Relaxed structures from a DFT study of F on Se's site at the intrinsic stacking fault on (111) in ZnSe (F-43m)

They can include metastable forms and reference structures, such as a clean host or a free molecule. Learned potentials proposed many of the starting structures, and made any amorphous part.

A guest at one site (FSe95Zn96, charge +1), relaxed in r2SCAN:
192
Lattice="12.0207 -6.9402 0 0 13.8803 0 0 0 26.1967" pbc="T T T"
Zn 10.038 -3.482 0.005
Se 6.032 -3.48 2.438
Se 4.023 -0.009 2.446
Se 8.033 -0.013 2.438
Se 6.019 3.456 2.444
Se 10.033 3.463 2.431
Se 0.012 6.934 2.435
Se 4.021 6.93 2.431
Se 8.025 6.933 2.435
Se 2.02 10.41 2.444
Se 10.062 -3.496 2.474
Se 0.017 -0.006 2.455
Se 2.017 3.458 2.455
Zn 8.035 -4.635 3.246
Zn 6.03 -1.168 3.247
Zn 10.036 -1.171 3.246
Zn 8.031 2.304 3.234
Zn 2.016 5.78 3.236
Zn 6.024 5.773 3.239
Zn 10.027 5.774 3.236
Zn 0.015 9.247 3.239
Zn 4.024 9.243 3.234
Zn 2.021 -1.158 3.26
Zn 0.047 2.286 3.319
Zn 4.017 2.299 3.26
Se 8.044 -4.637 5.71
Se 6.029 -1.167 5.709
Se 10.042 -1.177 5.71
Se 4.036 2.304 5.733
Se 8.047 2.307 5.695
Se 2.013 5.785 5.701
Se 6.026 5.775 5.704
Se 10.021 5.775 5.702
Se 0.015 9.244 5.704
Se 4.029 9.228 5.695
Se 2.027 12.703 5.733
Se 0.1 2.255 5.815
Zn 10.049 -5.798 6.493
Zn 8.031 -2.323 6.515
Zn 10.039 1.141 6.511
Zn 6.056 1.153 6.501
Zn 0.028 4.607 6.494
Zn 4.012 4.63 6.48
Zn 8.021 4.612 6.517
Zn 2.02 8.099 6.517
Zn 6.035 8.087 6.511
Zn 4.033 11.529 6.501
Zn 0 11.561 6.48
Zn 2.13 1.084 6.636
F 2.459 0.894 8.619
Se 9.992 -5.755 8.97
Se 8.012 -2.312 8.977
Se 11.984 -2.305 8.971
Se 9.991 1.149 8.971
Se 6 1.177 8.955
Se 4.044 4.645 8.956
Se 8.012 4.639 8.978
Se 1.993 8.093 8.978
Se 6.004 8.124 8.971
Se 0.003 11.526 8.956
Se 3.985 11.566 8.955
Zn 3.96 0.027 9.638
Zn 6.001 -3.441 9.81
Zn 7.984 -0.006 9.81
Zn 11.992 0.032 9.814
Zn 9.991 3.444 9.807
Zn 6.032 3.466 9.827
Zn 7.972 6.949 9.814
Zn 4.016 6.976 9.806
Zn 2.018 10.394 9.827
Zn 9.989 -3.453 9.864
Zn 2.011 3.956 9.969
Zn 11.604 6.691 9.969
Se 3.958 0.028 12.128
Se 5.988 -3.451 12.26
Se 9.998 -3.459 12.295
Se 7.987 0.01 12.26
Se 12.001 0.014 12.267
Se 1.986 3.491 12.301
Se 5.996 3.483 12.268
Se 9.999 3.477 12.26
Se 11.994 6.945 12.301
Se 3.991 6.953 12.26
Se 7.991 6.95 12.267
Se 1.986 10.416 12.268
Zn 3.984 -2.273 13.058
Zn 7.983 -2.295 13.106
Zn 11.983 -2.281 13.131
Zn 2.023 1.145 13.082
Zn 5.964 1.157 13.058
Zn 9.988 1.165 13.102
Zn 8.001 4.636 13.107
Zn 12.002 4.603 13.12
Zn 4.018 4.655 13.121
Zn 1.989 8.103 13.107
Zn 5.989 8.118 13.102
Zn 9.971 8.114 13.13
Se 3.992 -2.292 15.516
Se 1.988 1.166 15.525
Se 5.984 1.159 15.516
Se 9.999 1.164 15.55
Se 5.994 8.109 15.55
Se 7.998 -2.304 15.552
Se 12.005 -2.301 15.568
Se 3.996 4.637 15.559
Se 8 4.634 15.553
Se 12.006 4.631 15.559
Se 1.99 8.105 15.553
Se 9.999 8.105 15.568
Zn 12.008 -6.934 16.376
Zn 5.988 -3.454 16.368
Zn 9.997 -3.459 16.388
Zn 3.993 0.008 16.371
Zn 7.989 0.011 16.368
Zn 12.005 0.017 16.385
Zn 1.992 3.478 16.377
Zn 5.999 3.465 16.369
Zn 10 3.474 16.383
Zn 7.991 6.945 16.385
Zn 3.994 6.953 16.383
Zn 2.002 10.423 16.369
Se 12.017 -6.935 18.821
Se 5.999 -3.464 18.816
Se 10.008 -3.465 18.83
Se 3.999 0.004 18.815
Se 8.003 0.006 18.816
Se 12.013 0.006 18.828
Se 1.997 3.471 18.821
Se 6.004 3.469 18.816
Se 10.011 3.475 18.827
Se 3.999 6.943 18.827
Se 8.004 6.944 18.828
Se 2.001 10.416 18.816
Zn 8.002 -4.621 19.644
Zn 12.014 -4.623 19.646
Zn 1.999 -1.153 19.643
Zn 6.004 -1.153 19.642
Zn 10.006 -1.149 19.644
Zn 4.002 2.315 19.643
Zn 8.007 2.316 19.644
Zn 12.018 2.322 19.643
Zn 1.996 5.785 19.644
Zn 6.002 5.782 19.643
Zn 10.012 5.789 19.644
Zn 4.001 9.258 19.644
Se 8.014 -4.627 22.095
Se 2.006 -1.156 22.094
Se 6.014 -1.159 22.095
Se 10.017 -1.156 22.095
Se 0.001 2.313 22.097
Se 4.008 2.311 22.094
Se 8.013 2.313 22.094
Se 2.002 5.782 22.096
Se 6.008 5.78 22.094
Se 10.018 5.785 22.096
Se 0.002 9.257 22.094
Se 4.007 9.254 22.094
Zn 10.018 -5.783 22.914
Zn 4.01 -2.313 22.911
Zn 8.018 -2.316 22.918
Zn 2.005 1.156 22.913
Zn 6.012 1.154 22.911
Zn 10.019 1.158 22.907
Zn 0 4.626 22.914
Zn 4.006 4.623 22.912
Zn 8.014 4.626 22.909
Zn 2.004 8.097 22.909
Zn 6.011 8.095 22.907
Zn 0.003 11.57 22.912
Se 10.027 -5.788 25.371
Se 4.018 -2.317 25.367
Se 8.034 -2.325 25.376
Se 6.019 1.149 25.367
Se 2.012 1.152 25.37
Se 10.025 1.153 25.362
Se 0.009 4.621 25.371
Se 4.011 4.618 25.368
Se 8.018 4.621 25.365
Se 2.011 8.096 25.365
Se 6.017 8.092 25.362
Se 0.01 11.568 25.368
Zn 6.023 -3.476 26.175
Zn 0.01 -0.001 26.187
Zn 4.016 -0.005 26.18
Zn 8.025 -0.008 26.175
Zn 2.009 3.462 26.187
Zn 6.016 3.462 26.179
Zn 10.026 3.467 26.169
Zn 0.008 6.938 26.172
Zn 4.014 6.934 26.169
Zn 8.02 6.934 26.172
Zn 2.013 10.41 26.179

A guest at one site (FSe95Zn96, charge +1), relaxed in r2SCAN:
192
Lattice="12.0207 -6.9402 0 0 13.8803 0 0 0 26.1967" pbc="T T T"
Zn 9.993 -3.478 0.007
Zn 6.043 3.49 0.032
Zn 1.984 10.395 0.007
Zn 4.417 -0.24 0.149
Zn 1.999 3.948 0.149
Se 0.067 0.04 2.307
Se 6.021 -3.458 2.439
Se 10.022 -3.456 2.444
Se 8.029 0.015 2.441
Se 10.047 3.489 2.432
Se 0.015 6.944 2.439
Se 4.027 6.948 2.441
Se 8.044 6.958 2.431
Se 2.018 10.409 2.444
Se 4.014 0.017 2.475
Se 2.021 3.469 2.475
Se 6.05 3.494 2.459
Zn 10.079 5.82 3.207
Zn 8.022 -4.617 3.272
Zn 12.003 -4.639 3.254
Zn 6.047 -1.157 3.295
Zn 10.031 -1.143 3.275
Zn 4.068 2.349 3.279
Zn 8.057 2.327 3.276
Zn 2.021 5.817 3.295
Zn 6.043 5.816 3.276
Zn 0.012 9.257 3.272
Zn 4.025 9.26 3.275
Zn 1.983 12.716 3.254
Se 8.024 -4.618 5.715
Se 2.011 -1.146 5.695
Se 6.023 -1.147 5.726
Se 10.028 -1.149 5.716
Se 0.012 2.316 5.695
Se 4.02 2.322 5.714
Se 8.034 2.325 5.716
Se 2.018 5.791 5.726
Se 6.03 5.797 5.716
Se 10.049 5.803 5.666
Se 0.012 9.26 5.715
Se 4.018 9.261 5.716
Zn 10.029 -5.78 6.53
Zn 4.012 -2.306 6.534
Zn 8.029 -2.309 6.545
Zn 2.011 1.162 6.532
Zn 6.03 1.171 6.541
Zn 10.032 1.163 6.546
Zn 0.008 4.629 6.534
Zn 4.029 4.638 6.541
Zn 8.048 4.647 6.519
Zn 2.014 8.109 6.545
Zn 6.023 8.108 6.546
Zn 0.009 11.577 6.53
Se 10.024 -5.781 8.977
Se 4.01 -2.306 8.98
Se 8.02 -2.309 8.989
Se 2.009 1.161 8.977
Se 6.018 1.164 8.985
Se 10.024 1.161 8.99
Se 0.007 4.627 8.981
Se 4.016 4.631 8.985
Se 8.028 4.636 8.97
Se 2.009 8.101 8.989
Se 6.017 8.102 8.99
Se 0.005 11.573 8.977
Zn 6.013 -3.464 9.811
Zn 10.024 -3.469 9.809
Zn 0.006 0.004 9.807
Zn 4.012 0.006 9.809
Zn 8.02 0.004 9.813
Zn 2.011 3.473 9.809
Zn 6.025 3.479 9.806
Zn 10.023 3.477 9.81
Zn 0.006 6.94 9.811
Zn 4.013 6.944 9.813
Zn 8.022 6.943 9.81
Zn 2.007 10.417 9.809
Se 6.007 -3.468 12.267
Se 10.017 -3.472 12.265
Se 0 0.001 12.264
Se 4.006 0.002 12.265
Se 8.011 0.001 12.269
Se 2.004 3.469 12.265
Se 6.011 3.471 12.263
Se 10.014 3.473 12.266
Se -0.001 6.938 12.267
Se 4.005 6.939 12.269
Se 8.014 6.938 12.266
Se 2.001 10.412 12.265
Zn 4.003 -2.31 13.091
Zn 8.013 -2.314 13.089
Zn 2.002 1.157 13.091
Zn 6.007 1.159 13.092
Zn 10.016 1.157 13.086
Zn 0 4.624 13.091
Zn 4.007 4.624 13.092
Zn 8.009 4.625 13.097
Zn 12.018 4.628 13.09
Zn 2.001 8.098 13.089
Zn 6.01 8.097 13.086
Zn 10.016 8.095 13.09
Se 8.009 -2.319 15.549
Se 10.01 1.153 15.546
Se 1.996 8.098 15.549
Se 6.003 8.094 15.546
Se 12.016 -2.321 15.552
Se 1.994 1.153 15.553
Se 6 1.153 15.554
Se 3.997 4.621 15.554
Se 7.993 4.616 15.56
Se 12.009 4.624 15.55
Se 10.008 8.09 15.551
Se 3.997 11.569 15.552
Zn 10.012 -3.477 16.365
Zn 3.996 0 16.372
Zn 8.007 -0.005 16.357
Zn 12.013 -0.005 16.354
Zn 1.997 3.463 16.372
Zn 5.989 3.459 16.387
Zn 10.004 3.466 16.36
Zn 3.999 6.938 16.357
Zn 8.003 6.933 16.36
Zn 12.012 6.936 16.365
Zn 1.994 10.411 16.365
Zn 6.001 10.408 16.354
Se 10.009 -3.483 18.826
Se 3.99 -0.005 18.836
Se 8.003 -0.007 18.817
Se 12.007 -0.009 18.813
Se 1.99 3.46 18.836
Se 9.996 3.461 18.819
Se 3.995 6.935 18.817
Se 7.995 6.928 18.819
Se 12.005 6.932 18.827
Se 1.987 10.411 18.826
Se 5.995 10.404 18.813
Se 5.966 3.445 18.855
Zn 12.011 -4.64 19.641
Zn 6.001 -1.165 19.618
Zn 10.004 -1.166 19.621
Zn 7.993 2.306 19.628
Zn 12.003 2.304 19.616
Zn 1.99 5.781 19.618
Zn 5.992 5.77 19.628
Zn 9.999 5.774 19.627
Zn 3.991 9.248 19.621
Zn 7.996 9.245 19.616
Zn 1.987 12.723 19.641
Zn 3.961 2.288 19.7
Se 11.993 -4.635 22.114
Se 6.007 -1.165 22.083
Se 10.002 -1.165 22.086
Se 7.985 2.304 22.092
Se 11.998 2.29 22.077
Se 1.994 5.786 22.083
Se 5.987 5.765 22.092
Se 10.001 5.775 22.088
Se 3.991 9.246 22.086
Se 7.982 9.247 22.077
Se 1.982 12.705 22.114
Se 3.908 2.257 22.195
Zn 8.007 -2.327 22.899
Zn 12.016 -2.31 22.865
Zn 5.98 1.144 22.874
Zn 9.994 1.147 22.893
Zn 3.979 4.608 22.874
Zn 7.999 4.619 22.896
Zn 11.996 4.592 22.883
Zn 1.987 8.1 22.899
Zn 5.989 8.083 22.893
Zn 9.974 8.095 22.882
Zn 4.007 11.562 22.865
Zn 1.879 1.086 23.016
F 1.555 0.899 24.998
Se 10.033 -5.764 25.336
Se 11.985 -2.298 25.342
Se 4.002 11.53 25.342
Se 0.023 11.572 25.336
Se 8.015 -2.302 25.36
Se 6.037 1.185 25.351
Se 10.026 1.182 25.353
Se 4.044 4.637 25.351
Se 8.022 4.632 25.357
Se 2.014 8.093 25.36
Se 6.036 8.093 25.353
Zn 0.056 0.033 26.021
Zn 8.056 0.008 26.191
Zn 12.013 0.034 26.186
Zn 10.033 3.497 26.184
Zn 8.044 6.942 26.183
Zn 4.035 6.974 26.191
Zn 6.035 10.389 26.186

A guest at one site (FSe95Zn96, charge +1), relaxed in r2SCAN:
192
Lattice="12.0207 -6.9402 0 0 13.8803 0 0 0 26.1967" pbc="T T T"
Se 6.01 -3.469 2.432
Se 10.018 -3.47 2.432
Se 0 -0.001 2.437
Se 4.006 -0.001 2.435
Se 8.012 0.001 2.432
Se 2.004 3.47 2.432
Se 6.012 3.471 2.432
Se 10.016 3.469 2.438
Se 0 6.94 2.432
Se 4.009 6.941 2.432
Se 8.016 6.939 2.435
Se 2.005 10.409 2.438
Zn 8.013 -4.626 3.235
Zn 2.004 -1.158 3.244
Zn 6.011 -1.156 3.242
Zn 10.016 -1.155 3.237
Zn 0.001 2.314 3.238
Zn 4.009 2.314 3.234
Zn 8.012 2.312 3.245
Zn 2.006 5.785 3.237
Zn 6.011 5.784 3.242
Zn 10.018 5.783 3.244
Zn 0.001 9.252 3.24
Zn 4.01 9.252 3.245
Se 8.005 -4.619 5.698
Se 2.004 -1.155 5.712
Se 6.011 -1.154 5.704
Se 10.015 -1.154 5.697
Se 0.001 2.316 5.704
Se 4.017 2.321 5.698
Se 8.01 2.313 5.708
Se 2.007 5.786 5.697
Se 6.011 5.786 5.704
Se 10.018 5.786 5.712
Se 0 9.245 5.705
Se 4.012 9.253 5.708
Zn 10.002 -5.769 6.485
Zn 4.014 -2.314 6.509
Zn 8.015 -2.307 6.513
Zn 2.02 1.171 6.485
Zn 6.009 1.154 6.522
Zn 10.011 1.155 6.512
Zn 0.001 4.637 6.496
Zn 4.007 4.633 6.513
Zn 8.008 4.626 6.509
Zn 2.011 8.095 6.512
Zn 6.013 8.094 6.522
Zn 0.001 11.552 6.49
Se 9.982 -5.75 8.975
Se 4.021 -2.317 8.975
Se 8.015 -2.309 8.973
Se 2.04 1.19 8.974
Se 5.996 1.153 8.986
Se 10.011 1.153 8.975
Se 4.007 4.631 8.973
Se 8.001 4.623 8.975
Se 0 4.652 8.957
Se 2.011 8.093 8.975
Se 6.025 8.093 8.986
Se 0.001 11.543 8.988
Zn 0.001 0.024 9.303
Zn 6.025 -3.475 9.806
Zn 10.032 -3.419 9.8
Zn 4.018 -0.026 9.826
Zn 8.003 0 9.803
Zn 1.99 3.521 9.8
Zn 5.997 3.465 9.806
Zn 9.986 3.458 9.775
Zn 4.019 6.94 9.803
Zn 8.004 6.914 9.826
Zn 0.001 6.956 9.802
Zn 2.036 10.398 9.775
Se 9.979 3.465 12.246
Se 2.042 10.405 12.246
Se 6.009 -3.469 12.263
Se 10.043 -3.451 12.251
Se 3.872 0.017 12.277
Se 7.963 -0.007 12.262
Se 1.978 3.489 12.251
Se 6.013 3.471 12.263
Se 4.059 6.933 12.262
Se 0 6.976 12.26
Se 8.15 6.957 12.276
F 0 0.549 12.625
Zn 10.177 -5.735 13.107
Zn 4.029 -2.286 13.122
Zn 8.016 -2.325 13.094
Zn 9.972 1.126 13.091
Zn 1.844 1.206 13.107
Zn 5.936 1.153 13.089
Zn 4.006 4.615 13.094
Zn 0 4.672 13.092
Zn 7.992 4.654 13.122
Zn 2.05 8.066 13.091
Zn 6.085 8.093 13.089
Zn 0.001 11.078 13.268
Se 10.033 -5.79 15.542
Se 8.02 -2.322 15.543
Se 5.998 1.148 15.54
Se 10.011 1.15 15.542
Se 1.988 1.151 15.542
Se 0 4.631 15.542
Se 4.002 4.618 15.544
Se 2.01 8.09 15.542
Se 6.023 8.088 15.54
Se 8.009 4.62 15.561
Se 0 11.56 15.594
Se 4.012 11.56 15.561
Zn 10.025 -3.469 16.374
Zn 0 0.035 16.398
Zn 4.003 -0.005 16.374
Zn 8.004 -0.009 16.369
Zn 9.994 3.448 16.399
Zn 1.997 3.471 16.374
Zn 5.998 3.458 16.376
Zn 0 6.939 16.374
Zn 4.018 6.931 16.369
Zn 8.019 6.936 16.375
Zn 2.028 10.388 16.399
Zn 6.023 10.399 16.376
Se 10.02 -3.477 18.817
Se 4.003 -0.003 18.818
Se 8.011 -0.007 18.814
Se 2.002 3.463 18.817
Se 6.009 3.463 18.82
Se 10.015 3.46 18.834
Se 0 6.936 18.817
Se 4.01 6.933 18.814
Se 8.019 6.938 18.818
Se 2.007 10.4 18.834
Se 6.013 10.403 18.82
Se 0 13.866 18.831
Zn 6.008 -1.162 19.638
Zn 10.016 -1.162 19.638
Zn 0 2.308 19.644
Zn 4.005 2.31 19.643
Zn 8.007 2.302 19.647
Zn 2.005 5.778 19.637
Zn 6.013 5.778 19.638
Zn 10.011 5.776 19.65
Zn 4.015 9.242 19.647
Zn 8.016 9.25 19.643
Zn 2.01 12.716 19.65
Zn 0 9.243 19.65
Se 6.009 -1.161 22.088
Se 10.017 -1.16 22.087
Se 0 2.309 22.091
Se 4.006 2.31 22.091
Se 8.012 2.307 22.093
Se 2.004 5.78 22.087
Se 6.012 5.779 22.088
Se 10.017 5.778 22.096
Se 0 9.248 22.096
Se 4.01 9.247 22.093
Se 8.016 9.25 22.091
Se 2.004 12.718 22.096
Zn 8.014 -2.316 22.906
Zn 2.004 1.153 22.91
Zn 6.008 1.151 22.909
Zn 10.016 1.151 22.909
Zn 0 4.624 22.904
Zn 4.008 4.624 22.906
Zn 8.013 4.621 22.909
Zn 2.006 8.091 22.909
Zn 6.014 8.091 22.909
Zn 10.018 8.093 22.91
Zn 0 11.562 22.912
Zn 4.009 11.561 22.909
Se 8.014 -2.315 25.359
Se 2.003 1.154 25.362
Se 6.009 1.154 25.361
Se 10.017 1.154 25.362
Se 0 4.625 25.357
Se 4.007 4.625 25.359
Se 8.014 4.624 25.362
Se 2.005 8.095 25.361
Se 6.013 8.094 25.361
Se 10.018 8.094 25.362
Se 0 11.564 25.365
Se 4.007 11.564 25.362
Zn 10.018 -3.471 26.17
Zn 4.006 -0.003 26.174
Zn 8.013 -0.002 26.172
Zn 2.004 3.469 26.17
Zn 6.01 3.468 26.171
Zn 10.017 3.467 26.176
Zn 0 6.938 26.171
Zn 4.009 6.938 26.172
Zn 8.016 6.937 26.174
Zn 2.005 10.407 26.176
Zn 6.011 10.408 26.171
Zn 0.001 13.878 26.175

A guest at one site (FSe95Zn96, charge +1), relaxed in r2SCAN:
192
Lattice="12.0207 -6.9402 0 0 13.8803 0 0 0 26.1967" pbc="T T T"
Se 8.013 -0.005 2.438
Se 12.019 0.006 2.446
Se 10.012 3.469 2.444
Se 4.003 6.941 2.439
Se 8.011 6.935 2.444
Se 6.016 10.405 2.446
Se 10.021 -3.476 2.451
Se 4.003 -0.003 2.454
Se 2 3.468 2.454
Se 5.995 3.46 2.453
Se 12.019 6.939 2.452
Se 2 10.415 2.45
Zn 10.017 -1.159 3.249
Zn 8.007 2.309 3.247
Zn 6.003 5.779 3.247
Zn 4.006 9.254 3.249
Zn 1.999 -1.155 3.272
Zn 6.011 -1.162 3.253
Zn 0 2.308 3.272
Zn 3.992 2.304 3.284
Zn 12.017 2.32 3.263
Zn 2 5.786 3.253
Zn 10.015 5.781 3.259
Zn 8.018 9.246 3.263
Se 12.013 -4.636 5.742
Se 6.008 -1.165 5.714
Se 10.012 -1.162 5.71
Se 7.999 2.302 5.707
Se 12.01 2.322 5.729
Se 1.996 5.785 5.714
Se 5.994 5.775 5.707
Se 10.007 5.777 5.725
Se 8.017 9.239 5.729
Se 4 9.251 5.71
Se 1.992 12.72 5.741
Se 3.969 2.291 5.756
Zn 8.012 -2.322 6.521
Zn 12.015 -2.311 6.521
Zn 5.998 1.148 6.522
Zn 10.006 1.151 6.513
Zn 3.994 4.62 6.522
Zn 7.994 4.615 6.506
Zn 12.007 4.634 6.549
Zn 1.996 8.099 6.521
Zn 6 8.089 6.513
Zn 10.018 8.081 6.548
Zn 4.006 11.56 6.521
Zn 1.964 1.133 6.599
Se 8.011 -2.326 8.984
Se 12.019 -2.313 8.984
Se 5.997 1.147 8.986
Se 10.001 1.137 8.973
Se 3.992 4.619 8.986
Se 7.987 4.61 8.964
Se 11.997 4.61 9.037
Se 1.992 8.1 8.984
Se 5.986 8.091 8.973
Se 9.991 8.084 9.038
Se 4.007 11.564 8.984
Se 1.915 1.105 9.106
Zn 10.018 -3.458 9.802
Zn 3.995 -0.003 9.781
Zn 8.002 -0.015 9.801
Zn 12.012 0.003 9.798
Zn 9.972 3.44 9.779
Zn 1.995 3.46 9.781
Zn 5.992 3.459 9.799
Zn 3.989 6.937 9.801
Zn 7.965 6.915 9.779
Zn 2.014 10.405 9.802
Zn 6.009 10.4 9.798
Zn 11.907 6.874 9.901
F 11.558 6.672 12.095
Se 9.977 3.477 12.238
Se 8 6.901 12.238
Se 10.083 -3.554 12.26
Se 6.021 -3.464 12.261
Se 4.054 -0.024 12.259
Se 8.057 -0.033 12.264
Se 2.006 3.522 12.259
Se 5.986 3.455 12.264
Se 0.011 6.945 12.261
Se 4 6.993 12.264
Se 1.964 10.508 12.26
Zn 11.926 4.698 12.997
Zn 10.032 7.979 12.996
Zn 8.055 -2.362 13.092
Zn 12.011 -2.294 13.131
Zn 6.078 1.14 13.101
Zn 10.04 1.161 13.098
Zn 7.975 4.604 13.098
Zn 4.027 4.693 13.101
Zn 6.025 8.114 13.098
Zn 1.982 8.156 13.092
Zn 4.019 11.547 13.131
Zn 2.489 1.436 13.287
Se 10.071 -5.803 15.455
Se 8.045 -2.315 15.542
Se 10.043 1.177 15.546
Se 8.023 4.632 15.542
Se 2.019 8.124 15.542
Se 6.041 8.108 15.546
Se 0.011 11.622 15.455
Se 4.033 -2.303 15.567
Se 2.041 1.178 15.604
Se 6.043 1.163 15.552
Se 0.022 4.643 15.567
Se 4.029 4.65 15.552
Zn 10.044 -3.485 16.348
Zn 10.043 3.499 16.347
Zn 8.052 6.947 16.347
Zn 2.005 10.44 16.348
Zn 6.043 -3.466 16.384
Zn 4.064 -0.001 16.411
Zn 8.05 0.003 16.376
Zn 2.032 3.519 16.411
Zn 6.027 3.479 16.385
Zn 12.018 6.938 16.382
Zn 0.021 6.966 16.384
Zn 4.028 6.969 16.376
Se 6.03 -3.459 18.826
Se 10.035 -3.477 18.798
Se 0.023 0.013 18.814
Se 4.033 0.011 18.844
Se 8.038 0.006 18.82
Se 2.026 3.486 18.844
Se 6.031 3.481 18.825
Se 10.043 3.487 18.797
Se 0.02 6.95 18.826
Se 4.025 6.958 18.82
Se 8.042 6.953 18.797
Se 2.007 10.428 18.798
Zn 8.032 -4.622 19.643
Zn 2.024 -1.151 19.649
Zn 10.039 -1.161 19.636
Zn 0.015 2.327 19.649
Zn 8.042 2.325 19.635
Zn 6.035 5.801 19.635
Zn 10.034 5.793 19.64
Zn 0.014 9.266 19.643
Zn 4.014 9.273 19.636
Zn 6.04 -1.15 19.657
Zn 4.033 2.328 19.661
Zn 2.025 5.804 19.657
Se 8.027 -4.623 22.09
Se 6.027 -1.151 22.103
Se 10.032 -1.157 22.087
Se 2.014 -1.15 22.096
Se 0.012 2.318 22.096
Se 4.021 2.321 22.105
Se 8.03 2.32 22.086
Se 2.017 5.794 22.103
Se 6.025 5.793 22.086
Se 10.029 5.789 22.088
Se 0.011 9.262 22.09
Se 4.015 9.265 22.087
Zn 10.028 -5.78 22.916
Zn 4.019 -2.306 22.919
Zn 8.031 -2.312 22.916
Zn 2.015 1.163 22.92
Zn 6.028 1.164 22.917
Zn 10.03 1.159 22.908
Zn 0.013 4.632 22.919
Zn 4.023 4.637 22.917
Zn 8.024 4.632 22.913
Zn 2.014 8.109 22.916
Zn 6.019 8.105 22.908
Zn 0.009 11.573 22.916
Se 10.023 -5.784 25.369
Se 4.013 -2.31 25.373
Se 8.024 -2.315 25.368
Se 2.008 1.159 25.373
Se 6.016 1.158 25.37
Se 10.023 1.159 25.362
Se 0.007 4.63 25.373
Se 4.012 4.63 25.37
Se 8.015 4.626 25.368
Se 2.008 8.105 25.368
Se 6.015 8.099 25.362
Se 0.003 11.571 25.369
Zn 6.018 -3.47 26.184
Zn 10.025 -3.472 26.188
Zn 0.005 0.002 26.189
Zn 4.012 0.003 26.191
Zn 8.021 0 26.179
Zn 2.009 3.472 26.191
Zn 6.01 3.469 26.191
Zn 10.02 3.472 26.182
Zn 0.005 6.946 26.184
Zn 4.011 6.945 26.179
Zn 8.017 6.941 26.182
Zn 2.007 10.417 26.188
